Relaxed point defects in BiCa2AsO6 (Cmc21)

Each is one defect in a periodic cell, named by the atoms that it adds and removes. Nearby atoms may have rearranged, and its site needn't be the most stable one. Unless it was free, the lattice is the bulk crystal's, which may come from another functional.

O in place of one As atom (As7Bi8Ca16O49, charge -4, atomic moments summing to 0.9 μB), loosely relaxed in r2SCAN:
80
Lattice="-8.872 0 5.5524 -8.872 0 -5.5524 0 -11.9262 0" pbc="T T T"
Bi -8.873 -10.723 -5.464
As -8.825 -3.795 -5.292
O -8.843 -8.585 -4.709
O -8.811 -5.367 -4.61
O -10.223 -3.072 -4.648
O -10.198 -11.864 -4.08
O -7.48 -11.8 -4.1
Bi -8.793 -1.125 -2.778
Ca -10.573 -4.815 -2.676
Ca -7.148 -4.778 -2.724
Ca -11.506 -10.696 -2.583
Ca -6.352 -10.445 -2.609
O -9.794 -7.029 -2.627
As -13.281 -2.196 -2.455
As -4.405 -2.221 -2.458
O -5.809 -2.987 -1.88
O -3.025 -3.016 -1.855
O -14.706 -2.911 -1.86
O -11.929 -3 -1.816
O -8.904 -6.312 -1.745
O -4.361 -0.695 -1.69
O -13.262 -0.64 -1.733
O -13.394 -9.679 -1.357
O -5.791 -6.024 -1.359
O -8.833 -3.636 -1.385
O -10.16 -0.249 -1.379
O -7.459 -0.129 -1.397
O -4.395 -9.725 -1.339
O -7.487 -9.174 -1.286
O -14.733 -5.983 -1.341
O -12.046 -5.996 -1.3
O -3.047 -6.05 -1.277
O -10.502 -9.456 -1.142
Bi -8.876 -10.553 -0.267
Ca -10.563 -7.459 -0.295
Ca -7.174 -7.374 -0.089
Bi -13.349 -4.899 0.02
Bi -4.458 -4.905 -0.025
Ca -16.043 -7.32 0.077
Ca -11.494 -1.227 0.107
Ca -6.166 -1.19 0.091
Ca -2.637 -1.221 0.076
Ca -15.022 -1.146 0.076
As -13.326 -9.733 0.336
Ca -1.646 -7.24 0.309
As -8.839 -3.73 0.309
As -4.382 -9.748 0.356
O -16.286 -3.064 0.873
O -7.431 -3.008 0.939
O -13.237 -11.326 0.95
O -4.427 -11.333 0.995
O -14.759 -9.063 0.971
O -2.981 -9.045 1.011
O -8.822 -5.277 1.026
O -10.245 -3.029 0.96
O -12.08 -8.872 1.106
O -5.696 -8.937 1.068
O -8.923 -8.111 1.31
O -14.663 -5.999 1.437
O -11.961 -5.909 1.448
O -5.833 -5.942 1.408
O -13.292 -2.165 1.4
O -4.377 -2.187 1.401
O -3.161 -5.876 1.467
O -10.293 -0.004 1.524
O -7.382 -0.021 1.523
Ca -11.562 -10.678 2.838
Ca -6.201 -10.62 2.828
Bi -13.232 -7.083 2.763
Bi -4.512 -7.038 2.768
Ca -10.568 -4.789 2.821
Ca -7.142 -4.703 2.788
Bi -8.839 -0.985 2.758
As -8.916 -8.087 3.007
O -10.293 -8.858 3.618
O -7.471 -8.782 3.577
O -8.92 -6.511 3.675
O -8.853 -3.77 4.123
O -10.245 -11.9 4.253
O -7.469 -11.863 4.253

Ca in place of one O atom (As8Bi8Ca17O47, charge +2), loosely relaxed in r2SCAN:
80
Lattice="-8.872 0 5.5524 -8.872 0 -5.5524 0 -11.9262 0" pbc="T T T"
Bi -8.949 -10.842 -5.427
As -8.968 -3.783 -5.155
O -8.877 -5.359 -4.469
O -10.397 -3.139 -4.506
O -7.592 -2.996 -4.536
O -8.868 -8.153 -4.188
O -7.545 -0.022 -4.077
O -10.193 -0.105 -4.034
Ca -6.195 -10.695 -2.808
Ca -10.775 -4.724 -2.788
Ca -7.021 -4.549 -2.83
Ca -11.443 -10.7 -2.661
Bi -8.816 -1.093 -2.66
As -8.85 -7.94 -2.459
As -13.435 -2.171 -2.537
As -4.506 -2.128 -2.476
O -7.459 -8.913 -1.978
O -10.168 -8.94 -1.852
O -12.117 -3.035 -1.902
O -13.308 -0.594 -1.873
O -4.484 -0.528 -1.878
O -3.131 -2.893 -1.82
O -5.889 -2.84 -1.761
O -13.192 -9.663 -1.372
O -11.896 -6.111 -1.355
O -3.17 -5.991 -1.358
O -7.524 -11.776 -1.341
O -4.522 -9.652 -1.28
O -5.991 -6.042 -1.28
O -10.233 -0.053 -1.263
O -14.592 -5.937 -1.241
O -8.959 -4.391 -1.211
Ca -6.157 -8.15 -0.426
Bi -8.922 -10.818 0.029
Ca -10.831 -7.616 -0.035
Ca -1.7 -7.263 0.023
Bi -4.513 -4.921 0.02
Bi -13.088 -4.835 -0.016
Ca -6.199 -1.094 0.019
Ca -15.985 -7.203 0.125
Ca -7.841 -5.988 0.114
Ca -2.682 -1.36 0.087
Ca -15.151 -1.282 0.058
Ca -11.736 -1.129 0.075
As -9.231 -3.438 0.211
O -8.298 -2.068 0.179
As -4.093 -10.028 0.344
As -13.372 -9.817 0.3
O -10.838 -3.204 0.645
O -2.586 -9.384 0.733
O -4.226 -11.621 0.861
O -13.396 -11.412 0.894
O -14.769 -9.06 0.884
O -12.045 -9.102 1.109
O -8.769 -7.754 1.226
O -5.282 -9.224 1.28
O -4.621 -2.321 1.325
O -3.214 -6.056 1.394
O -11.788 -6.041 1.403
O -5.988 -5.996 1.443
O -13.442 -2.251 1.39
O -10.269 -11.875 1.49
O -7.488 -11.721 1.504
O -14.53 -5.84 1.464
O -8.696 -4.485 1.465
Bi -13.21 -7.037 2.656
Bi -4.572 -7.081 2.833
Bi -8.84 -0.975 2.81
Ca -11.538 -10.66 2.9
As -8.772 -7.963 2.945
Ca -10.658 -4.617 2.884
Ca -6.15 -10.646 2.971
Ca -7.161 -4.679 3.158
O -10.147 -8.802 3.483
O -7.332 -8.662 3.503
O -6.008 -2.775 3.694
O -8.852 -6.457 3.77
O -7.556 -11.866 4.276
O -8.981 -3.7 4.27
O -10.254 -0.028 4.28

Ca in place of one O atom (As8Bi8Ca17O47, charge +4), loosely relaxed in r2SCAN:
80
Lattice="-8.872 0 5.5524 -8.872 0 -5.5524 0 -11.9262 0" pbc="T T T"
As -8.869 -3.717 -5.221
O -10.303 -3.038 -4.589
O -8.782 -5.272 -4.519
O -7.597 -2.804 -4.508
O -9.97 -0.039 -4.161
O -8.875 -8.114 -4.067
Ca -8.87 -10.418 -3.02
Ca -11.832 -10.749 -2.65
Bi -13.266 -7.053 -2.712
Bi -4.458 -7.03 -2.693
Ca -10.595 -4.745 -2.678
Ca -7.073 -4.666 -2.666
Bi -9.239 -1.486 -2.674
Ca -5.86 -10.675 -2.555
As -13.201 -2.157 -2.56
As -4.401 -2.166 -2.504
As -8.845 -7.865 -2.378
O -11.676 -2.7 -1.988
O -7.621 -0.029 -1.894
O -10.166 -8.825 -1.804
O -7.483 -8.765 -1.828
O -14.481 -3.005 -1.82
O -5.757 -2.934 -1.827
O -13.326 -0.597 -1.84
O -4.456 -0.581 -1.817
O -8.877 -6.342 -1.692
O -10.262 -11.887 -1.404
O -13.471 -9.756 -1.385
O -4.268 -9.68 -1.331
O -14.645 -6.049 -1.271
O -11.929 -5.979 -1.285
O -5.789 -5.98 -1.267
O -3.068 -6.012 -1.288
O -8.835 -3.674 -1.317
Ca -14.979 -1.413 -0.093
Ca -6.194 -1.374 -0.067
Ca -2.672 -1.254 0.002
Bi -8.899 -10.853 0.062
Ca -15.99 -7.214 0.122
Ca -1.753 -7.218 0.108
Bi -13.306 -4.918 0.065
Bi -4.403 -4.89 0.066
Ca -11.596 -1.278 0.067
Ca -10.701 -7.244 0.151
Ca -7.066 -7.211 0.161
As -13.477 -9.819 0.302
As -4.329 -9.747 0.358
As -8.846 -3.791 0.381
O -12.089 -9.05 0.931
O -13.423 -11.403 0.984
O -4.366 -11.339 1.004
O -14.913 -9.208 1
O -5.761 -9.043 0.951
O -10.204 -2.965 1.013
O -7.464 -3.032 1.039
O -2.927 -9.076 1.054
O -8.876 -5.35 1.069
O -4.43 -2.177 1.311
O -7.537 -0.072 1.285
O -10.228 -11.887 1.378
O -8.906 -8.273 1.381
O -13.314 -2.214 1.357
O -3.04 -5.951 1.49
O -14.672 -5.943 1.494
O -11.962 -5.94 1.515
O -5.744 -5.942 1.509
Bi -8.907 -1.239 2.645
Ca -6.194 -10.748 2.726
Ca -11.594 -10.644 2.72
Ca -10.617 -4.708 2.893
Ca -7.06 -4.72 2.892
As -8.862 -8.194 3.072
O -7.544 -9.071 3.717
O -11.839 -2.824 3.679
O -10.189 -9.05 3.769
O -8.861 -6.665 3.806
O -10.277 -0.028 4.061
O -8.807 -3.698 4.189
O -7.527 -0.11 4.19
Bi -8.952 -10.734 5.07

Ca in place of one O atom (As8Bi8Ca17O47, charge -2), loosely relaxed in r2SCAN:
80
Lattice="-8.872 0 5.5524 -8.872 0 -5.5524 0 -11.9262 0" pbc="T T T"
As -8.83 -3.838 -5.264
O -8.861 -8.763 -4.629
O -10.184 -3.024 -4.599
O -8.909 -5.38 -4.524
O -10.296 -11.707 -4.118
Ca -8.769 -10.394 -2.834
Ca -11.726 -10.651 -2.71
Ca -5.874 -10.561 -2.703
Bi -4.422 -7.036 -2.721
Ca -7.086 -4.632 -2.685
Bi -9.585 -1.406 -2.724
As -8.919 -7.594 -2.635
Ca -10.614 -4.857 -2.614
As -13.377 -2.29 -2.492
As -4.414 -2.17 -2.494
O -7.465 -8.541 -2.095
O -10.156 -8.741 -1.969
O -12.223 -3.362 -1.864
O -5.839 -2.855 -1.877
O -3.099 -3.002 -1.821
O -4.403 -0.598 -1.792
O -13.218 -0.754 -1.718
O -13.374 -9.792 -1.374
O -8.892 -3.745 -1.408
O -10.162 -11.615 -1.287
O -7.312 -11.404 -1.285
O -4.274 -9.733 -1.349
O -14.713 -6.057 -1.293
O -12.014 -6.134 -1.267
O -3.025 -6.019 -1.258
O -5.723 -5.901 -1.315
O -8.912 -6.439 -1.24
Ca -6.238 -1.16 -0.097
Ca -7.115 -7.217 -0.033
Bi -13.351 -4.942 0.007
Ca -15.076 -1.351 0.019
Ca -11.524 -1.127 0.046
Ca -1.689 -7.376 0.139
Ca -10.588 -7.306 0.076
Bi -4.358 -4.885 0.066
Ca -2.709 -1.268 0.11
Bi -8.763 -10.682 0.191
Ca -16.025 -7.377 0.169
As -13.201 -9.808 0.313
As -4.48 -9.77 0.332
As -8.88 -3.725 0.296
O -7.448 -2.974 0.801
O -10.295 -2.946 0.838
O -11.731 -9.184 0.86
O -5.929 -9.072 0.86
O -16.242 -3.188 0.859
O -13.281 -11.375 1.005
O -4.475 -11.338 1.023
O -14.478 -8.956 1.033
O -3.176 -8.983 1.074
O -8.899 -5.171 1.206
O -8.768 -8.037 1.404
O -5.779 -5.936 1.45
O -13.26 -2.175 1.366
O -4.513 -2.189 1.367
O -7.49 0 1.406
O -10.144 -11.895 1.456
O -14.688 -5.974 1.502
O -11.959 -5.961 1.474
O -3.074 -6.012 1.502
Bi -8.822 -1.262 2.741
Ca -6.225 -10.738 2.825
Bi -4.481 -7.096 2.804
Ca -7.158 -4.767 2.855
Ca -10.629 -4.729 2.857
Ca -11.328 -10.753 2.984
As -8.851 -8.082 3.092
O -10.382 -8.666 3.533
O -7.476 -8.921 3.678
O -5.985 -2.887 3.667
O -8.774 -6.553 3.848
O -10.262 -0.489 4.127
O -7.38 -0.27 4.068
O -8.896 -3.788 4.15
Bi -8.755 -10.813 5.375

Ca in place of one O atom (As8Bi8Ca17O47, charge +3, atomic moments summing to 0.8 μB), loosely relaxed in r2SCAN:
80
Lattice="-8.872 0 5.5524 -8.872 0 -5.5524 0 -11.9262 0" pbc="T T T"
Bi -8.964 -10.871 -5.42
As -8.964 -3.796 -5.148
O -8.87 -5.381 -4.468
O -10.386 -3.136 -4.501
O -7.594 -3.002 -4.528
O -8.862 -8.338 -4.339
O -7.559 -0.002 -4.065
O -10.208 -0.096 -4.028
Ca -6.161 -10.72 -2.8
Ca -10.786 -4.689 -2.781
Ca -6.998 -4.538 -2.825
Ca -11.518 -10.742 -2.671
Bi -13.386 -7.086 -2.712
As -8.88 -8.074 -2.631
Bi -8.826 -1.07 -2.628
As -13.439 -2.155 -2.538
As -4.506 -2.125 -2.472
O -7.495 -8.879 -1.991
O -10.232 -8.864 -1.913
O -12.116 -2.996 -1.882
O -13.311 -0.566 -1.899
O -4.499 -0.518 -1.888
O -3.126 -2.877 -1.817
O -5.889 -2.83 -1.746
O -13.189 -9.657 -1.359
O -3.174 -5.983 -1.376
O -7.537 -11.73 -1.322
O -4.566 -9.631 -1.267
O -11.849 -6.107 -1.345
O -6.002 -6.081 -1.268
O -14.551 -5.942 -1.253
O -10.256 -0.019 -1.259
O -8.965 -4.405 -1.202
Ca -6.235 -8.164 -0.324
Ca -1.725 -7.25 -0.062
Ca -10.827 -7.603 0.021
Bi -4.498 -4.923 0.018
Bi -13.066 -4.841 -0.002
Ca -6.206 -1.092 0.022
Bi -8.949 -10.844 0.081
Ca -15.932 -7.198 0.071
O -8.349 -2.025 0.11
Ca -2.696 -1.382 0.096
Ca -15.155 -1.294 0.081
Ca -11.751 -1.146 0.071
Ca -7.789 -5.921 0.186
As -9.241 -3.417 0.201
As -4.101 -10.019 0.341
As -13.365 -9.818 0.312
O -10.847 -3.218 0.645
O -2.583 -9.384 0.698
O -4.234 -11.616 0.843
O -13.414 -11.415 0.899
O -14.754 -9.046 0.904
O -12.024 -9.13 1.116
O -8.7 -7.755 1.2
O -5.256 -9.225 1.327
O -4.627 -2.329 1.327
O -11.784 -6.047 1.416
O -3.181 -6.047 1.379
O -13.446 -2.266 1.395
O -10.284 -11.911 1.507
O -7.507 -11.731 1.523
O -5.951 -5.992 1.467
O -14.533 -5.841 1.464
O -8.657 -4.388 1.493
Bi -13.231 -7.042 2.666
Bi -8.848 -0.994 2.817
Ca -11.547 -10.66 2.918
As -8.738 -7.967 2.925
Ca -10.657 -4.595 2.875
Ca -6.149 -10.654 2.997
Ca -7.132 -4.66 3.182
O -10.116 -8.816 3.437
O -7.307 -8.662 3.507
O -8.84 -6.459 3.74
O -6.009 -2.748 3.706
O -7.575 -11.873 4.295
O -8.98 -3.707 4.278
O -10.255 -0.039 4.293

Ca in place of one O atom (As8Bi8Ca17O47, charge -1, atomic moments summing to 0.7 μB), loosely relaxed in r2SCAN:
80
Lattice="-8.872 0 5.5524 -8.872 0 -5.5524 0 -11.9262 0" pbc="T T T"
As -8.786 -3.775 -5.238
O -8.917 -8.737 -4.645
O -10.091 -2.876 -4.612
O -8.872 -5.288 -4.455
O -10.268 -11.746 -4.09
Bi -8.911 -1.179 -2.874
Ca -5.928 -10.853 -2.755
Ca -8.868 -10.127 -2.847
Ca -11.786 -10.664 -2.745
Bi -13.272 -7.066 -2.729
Bi -4.465 -7.08 -2.677
Ca -7.041 -4.631 -2.693
As -9.027 -7.443 -2.554
Ca -10.551 -4.725 -2.55
As -13.256 -2.207 -2.522
As -4.341 -2.189 -2.523
O -10.344 -8.603 -2.021
O -7.641 -8.447 -1.965
O -11.889 -2.967 -1.861
O -5.777 -2.855 -1.896
O -4.374 -0.598 -1.858
O -3.01 -2.967 -1.817
O -14.634 -2.937 -1.841
O -13.2 -0.631 -1.844
O -7.469 -11.659 -1.374
O -10.153 -11.618 -1.405
O -13.447 -9.757 -1.395
O -4.435 -9.775 -1.422
O -14.703 -6.098 -1.261
O -3.059 -6.055 -1.254
O -12.015 -6.001 -1.266
O -5.766 -5.937 -1.286
O -8.721 -3.736 -1.322
O -9.07 -6.357 -1.154
Ca -11.384 -1.289 -0.101
Ca -14.963 -1.344 -0.012
Ca -6.185 -1.232 -0.024
Ca -10.721 -7.359 0.08
Ca -7.219 -7.158 0.071
Bi -13.384 -4.953 0.073
Bi -4.364 -4.9 0.07
Ca -2.641 -1.235 0.077
Bi -8.83 -10.759 0.159
Ca -16.07 -7.392 0.163
Ca -1.737 -7.383 0.161
As -13.341 -9.859 0.291
As -4.576 -9.782 0.268
As -8.76 -3.786 0.372
O -6.028 -9.112 0.829
O -13.412 -11.459 0.911
O -11.882 -9.239 0.886
O -16.196 -3.112 0.898
O -10.2 -3.051 0.921
O -4.531 -11.358 0.952
O -3.262 -8.994 0.993
O -7.364 -3.003 0.96
O -14.641 -9.081 1.056
O -8.747 -5.243 1.275
O -13.164 -2.218 1.337
O -4.409 -2.21 1.339
O -8.91 -8.107 1.421
O -7.528 -0.051 1.396
O -10.194 -0.03 1.389
O -14.702 -6.017 1.506
O -11.993 -5.989 1.504
O -5.729 -5.949 1.479
O -3.02 -5.928 1.533
Bi -8.853 -1.251 2.749
Ca -6.256 -10.739 2.791
Ca -11.469 -10.764 2.853
Ca -10.576 -4.791 2.874
Ca -7.065 -4.741 2.891
As -8.948 -8.155 3.111
O -10.433 -8.819 3.601
O -7.576 -9.013 3.674
O -8.871 -6.635 3.886
O -10.24 -0.28 4.107
O -7.385 -0.271 4.101
O -8.823 -3.799 4.174
Bi -8.768 -10.814 5.372

Ca in place of one O atom (As8Bi8Ca17O47, charge -3, atomic moments summing to 0.7 μB), loosely relaxed in r2SCAN:
80
Lattice="-8.872 0 5.5524 -8.872 0 -5.5524 0 -11.9262 0" pbc="T T T"
As -8.858 -3.886 -5.276
O -8.847 -8.751 -4.665
O -8.825 -5.459 -4.602
O -10.265 -3.228 -4.585
O -10.29 -11.529 -4.137
Ca -8.749 -10.395 -2.81
Ca -11.673 -10.517 -2.735
Ca -5.858 -10.544 -2.719
As -8.928 -7.576 -2.651
Bi -4.412 -7.037 -2.728
Ca -10.612 -4.862 -2.651
Ca -7.048 -4.611 -2.717
As -13.456 -2.316 -2.521
As -4.387 -2.16 -2.486
Bi -9.461 -1.458 -2.366
O -7.464 -8.503 -2.126
O -10.177 -8.717 -2.011
O -12.333 -3.473 -2.013
O -5.818 -2.848 -1.879
O -3.094 -3.029 -1.83
O -4.395 -0.579 -1.815
O -13.228 -0.826 -1.689
O -13.385 -9.785 -1.379
O -8.86 -3.882 -1.422
O -10.205 -11.464 -1.259
O -4.267 -9.722 -1.34
O -12.013 -6.149 -1.281
O -14.712 -6.039 -1.3
O -3.007 -6.012 -1.279
O -5.704 -5.884 -1.323
O -7.264 -11.265 -1.228
O -8.937 -6.473 -1.231
Ca -6.309 -1.156 -0.152
Ca -7.126 -7.174 -0.037
Bi -13.326 -4.937 -0.017
Ca -15.087 -1.359 0.043
Ca -1.669 -7.362 0.118
Ca -10.595 -7.328 0.066
Bi -4.321 -4.864 0.05
Ca -11.493 -1.112 0.051
Bi -8.778 -10.657 0.249
Ca -16.025 -7.344 0.166
As -13.193 -9.809 0.306
As -4.501 -9.728 0.339
As -8.893 -3.75 0.276
Ca -2.58 -1.271 0.32
O -10.351 -3.058 0.837
O -7.471 -2.992 0.8
O -11.719 -9.2 0.852
O -5.951 -9.021 0.851
O -16.293 -3.185 0.86
O -13.314 -11.377 0.979
O -14.447 -8.921 1.029
O -4.482 -11.272 1.072
O -3.213 -8.888 1.052
O -8.87 -5.203 1.184
O -4.577 -2.133 1.344
O -8.775 -8.02 1.39
O -5.77 -5.905 1.436
O -13.252 -2.177 1.369
O -7.495 -0.011 1.409
O -10.154 -11.904 1.507
O -14.658 -5.961 1.489
O -11.947 -5.983 1.456
O -3.069 -6.027 1.478
Ca -6.22 -10.771 2.837
Bi -4.494 -7.086 2.779
Ca -7.174 -4.769 2.836
Ca -10.621 -4.723 2.816
Bi -8.815 -1.295 2.766
Ca -11.302 -10.813 3.099
As -8.843 -8.084 3.075
O -10.368 -8.677 3.525
O -7.468 -8.923 3.646
O -6.063 -2.893 3.65
O -8.767 -6.555 3.827
O -8.912 -3.79 4.138
O -7.383 -0.314 4.063
O -10.261 -0.599 4.176
Bi -8.768 -10.805 5.416

Ca in place of one Bi atom (As8Bi7Ca17O48, charge -1), loosely relaxed in r2SCAN:
80
Lattice="-8.872 0 5.5524 -8.872 0 -5.5524 0 -11.9262 0" pbc="T T T"
As -8.873 -3.821 -5.264
O -8.874 -5.389 -4.557
O -10.272 -3.081 -4.639
O -7.473 -3.084 -4.64
O -8.873 -8.299 -4.22
O -10.271 -11.851 -4.076
O -7.474 -11.852 -4.076
Bi -8.874 -1.009 -2.85
Ca -11.57 -10.68 -2.704
Ca -6.177 -10.681 -2.703
Ca -10.621 -4.684 -2.727
Ca -7.127 -4.687 -2.728
As -8.873 -8.174 -2.514
As -13.305 -2.171 -2.466
As -4.444 -2.17 -2.466
O -10.277 -8.871 -1.857
O -7.47 -8.872 -1.856
O -8.873 -6.588 -1.859
O -14.687 -2.938 -1.833
O -11.919 -2.933 -1.831
O -5.829 -2.935 -1.832
O -3.061 -2.934 -1.833
O -13.289 -0.611 -1.762
O -4.463 -0.609 -1.763
O -13.313 -9.705 -1.374
O -4.436 -9.706 -1.372
O -8.873 -3.817 -1.402
O -14.664 -5.998 -1.335
O -11.946 -5.997 -1.336
O -5.799 -5.999 -1.336
O -3.082 -5.994 -1.336
O -10.229 -0.011 -1.312
O -7.519 -0.012 -1.311
Bi -8.874 -10.847 0.022
Bi -13.304 -4.873 -0.009
Bi -4.444 -4.872 -0.01
Ca -15.995 -7.223 0.07
Ca -10.602 -7.228 0.053
Ca -7.142 -7.23 0.053
Ca -1.75 -7.219 0.069
Ca -11.543 -1.256 0.065
Ca -6.205 -1.257 0.065
Ca -15.097 -1.203 0.078
Ca -2.649 -1.201 0.078
As -13.291 -9.727 0.32
As -4.454 -9.727 0.322
As -8.873 -3.821 0.289
O -11.894 -8.98 0.947
O -10.278 -3.094 0.913
O -7.467 -3.095 0.913
O -13.292 -11.291 1.013
O -4.451 -11.291 1.015
O -14.666 -8.96 0.969
O -5.851 -8.979 0.951
O -3.079 -8.958 0.968
O -8.873 -5.393 0.987
O -10.227 -11.881 1.437
O -7.521 -11.883 1.438
O -8.872 -8.176 1.446
O -14.659 -5.922 1.442
O -11.951 -5.936 1.435
O -5.794 -5.937 1.435
O -3.087 -5.919 1.442
O -13.311 -2.184 1.39
O -4.437 -2.185 1.391
Bi -13.312 -7.049 2.77
Bi -4.432 -7.049 2.769
Ca -10.631 -4.685 2.823
Ca -7.117 -4.689 2.824
Ca -11.557 -10.692 2.86
Ca -6.19 -10.696 2.861
Bi -8.875 -1.036 2.874
As -8.876 -8.172 3.139
O -10.248 -8.924 3.817
O -7.514 -8.935 3.824
O -8.87 -6.597 3.813
O -8.873 -3.814 4.148
O -10.275 -0.038 4.184
O -7.472 -0.043 4.184
Ca -8.871 -10.742 5.528

Ca in place of one As atom (As7Bi8Ca17O48, charge -3), loosely relaxed in r2SCAN:
80
Lattice="-8.872 0 5.5524 -8.872 0 -5.5524 0 -11.9262 0" pbc="T T T"
Bi -8.871 -10.744 -5.519
As -8.871 -3.804 -5.244
O -8.869 -8.405 -4.818
O -10.272 -3.058 -4.629
O -7.471 -3.057 -4.631
O -8.87 -5.37 -4.54
O -10.242 -11.83 -4.088
O -7.499 -11.829 -4.088
Bi -8.871 -1.103 -2.797
Ca -8.868 -8.233 -2.66
Ca -11.561 -10.67 -2.584
Ca -6.177 -10.675 -2.583
Ca -10.519 -4.828 -2.614
Ca -7.224 -4.83 -2.612
As -13.277 -2.2 -2.444
As -4.468 -2.199 -2.445
O -11.902 -2.977 -1.816
O -5.84 -2.98 -1.815
O -14.681 -2.939 -1.829
O -3.06 -2.933 -1.829
O -13.276 -0.645 -1.72
O -4.474 -0.643 -1.721
O -8.87 -6.325 -1.619
O -10.378 -9.18 -1.416
O -7.362 -9.183 -1.411
O -14.688 -5.978 -1.364
O -3.052 -5.975 -1.364
O -8.871 -3.557 -1.351
O -10.215 -0.139 -1.361
O -7.528 -0.14 -1.361
O -13.405 -9.722 -1.333
O -4.335 -9.721 -1.335
O -12.009 -6.006 -1.327
O -5.731 -6.008 -1.328
Bi -8.87 -10.621 -0.237
Ca -10.586 -7.295 -0.064
Ca -7.15 -7.299 -0.062
Ca -16.019 -7.284 -0.021
Ca -1.719 -7.282 -0.02
Bi -13.35 -4.893 0.003
Bi -4.392 -4.894 0.004
Ca -15.074 -1.206 0.07
Ca -11.535 -1.22 0.104
Ca -6.208 -1.223 0.104
Ca -2.67 -1.204 0.071
As -8.872 -3.709 0.337
As -13.369 -9.741 0.359
As -4.369 -9.741 0.358
O -13.298 -11.321 1.016
O -4.44 -11.322 1.013
O -14.778 -9.041 1.008
O -2.958 -9.043 1.004
O -12.047 -8.924 1.048
O -5.689 -8.925 1.049
O -10.278 -2.99 0.979
O -7.462 -2.993 0.978
O -8.873 -5.234 1.109
O -8.869 -8.137 1.307
O -10.272 -11.848 1.446
O -7.47 -11.849 1.446
O -14.689 -5.972 1.444
O -3.052 -5.971 1.444
O -11.958 -5.914 1.423
O -5.783 -5.917 1.424
O -13.334 -2.178 1.413
O -4.41 -2.178 1.413
Bi -8.872 -0.97 2.727
Ca -11.545 -10.653 2.816
Ca -6.194 -10.658 2.817
Bi -13.275 -7.057 2.751
Bi -4.464 -7.059 2.753
Ca -10.601 -4.687 2.805
Ca -7.143 -4.692 2.805
As -8.869 -8.108 2.998
O -10.284 -8.84 3.586
O -7.455 -8.843 3.586
O -8.868 -6.534 3.669
O -8.872 -3.797 4.167
O -10.27 -0.005 4.208
O -7.474 -0.005 4.208

Ca in place of one As atom (As7Bi8Ca17O48, charge -2, atomic moments summing to 0.8 μB), loosely relaxed in r2SCAN:
80
Lattice="-8.872 0 5.5524 -8.872 0 -5.5524 0 -11.9262 0" pbc="T T T"
Bi -8.871 -10.792 -5.489
As -8.87 -3.845 -5.251
O -8.87 -8.601 -4.88
O -8.87 -5.432 -4.575
O -10.263 -3.094 -4.62
O -7.477 -3.094 -4.62
O -10.22 -11.816 -4.091
O -7.52 -11.817 -4.092
Bi -8.87 -1.121 -2.758
Ca -8.871 -8.245 -2.68
Ca -11.582 -10.679 -2.575
Ca -6.159 -10.679 -2.575
Ca -10.528 -4.829 -2.619
Ca -7.214 -4.83 -2.619
As -13.282 -2.186 -2.435
As -4.46 -2.186 -2.435
O -11.919 -2.975 -1.799
O -5.823 -2.976 -1.8
O -14.708 -2.896 -1.825
O -3.035 -2.895 -1.824
O -8.871 -6.343 -1.652
O -13.279 -0.63 -1.71
O -4.465 -0.63 -1.71
O -10.356 -9.196 -1.42
O -7.386 -9.196 -1.42
O -14.696 -5.982 -1.369
O -3.044 -5.981 -1.369
O -8.871 -3.552 -1.353
O -10.218 -0.145 -1.361
O -7.524 -0.145 -1.36
O -13.404 -9.712 -1.329
O -4.337 -9.712 -1.329
O -12.015 -6.003 -1.333
O -5.726 -6.004 -1.334
Bi -8.871 -10.591 -0.259
Ca -16.003 -7.284 -0.051
Ca -10.59 -7.282 -0.067
Ca -7.15 -7.284 -0.068
Ca -1.737 -7.284 -0.052
Bi -13.357 -4.895 0.001
Bi -4.385 -4.895 0.001
Ca -15.069 -1.236 0.071
Ca -11.546 -1.222 0.116
Ca -6.195 -1.222 0.116
Ca -2.672 -1.235 0.072
As -8.87 -3.699 0.338
As -13.379 -9.736 0.363
As -4.361 -9.737 0.363
O -13.31 -11.312 1.029
O -4.428 -11.314 1.029
O -14.792 -9.036 1.007
O -2.948 -9.037 1.006
O -12.051 -8.923 1.046
O -5.689 -8.924 1.046
O -10.265 -2.969 0.994
O -7.475 -2.97 0.994
O -8.871 -5.232 1.09
O -8.87 -8.137 1.295
O -14.7 -5.989 1.431
O -3.041 -5.99 1.431
O -11.964 -5.906 1.419
O -5.777 -5.908 1.419
O -13.343 -2.169 1.421
O -4.398 -2.17 1.421
O -10.285 -11.864 1.479
O -7.456 -11.865 1.479
Bi -13.276 -7.056 2.744
Bi -4.464 -7.056 2.744
Bi -8.871 -0.966 2.708
Ca -11.553 -10.615 2.807
Ca -6.187 -10.617 2.808
Ca -10.604 -4.679 2.8
Ca -7.138 -4.681 2.8
As -8.87 -8.103 2.985
O -10.283 -8.832 3.582
O -7.459 -8.833 3.582
O -8.87 -6.539 3.679
O -8.87 -3.801 4.162
O -10.238 -11.85 4.253
O -7.505 -11.851 4.253
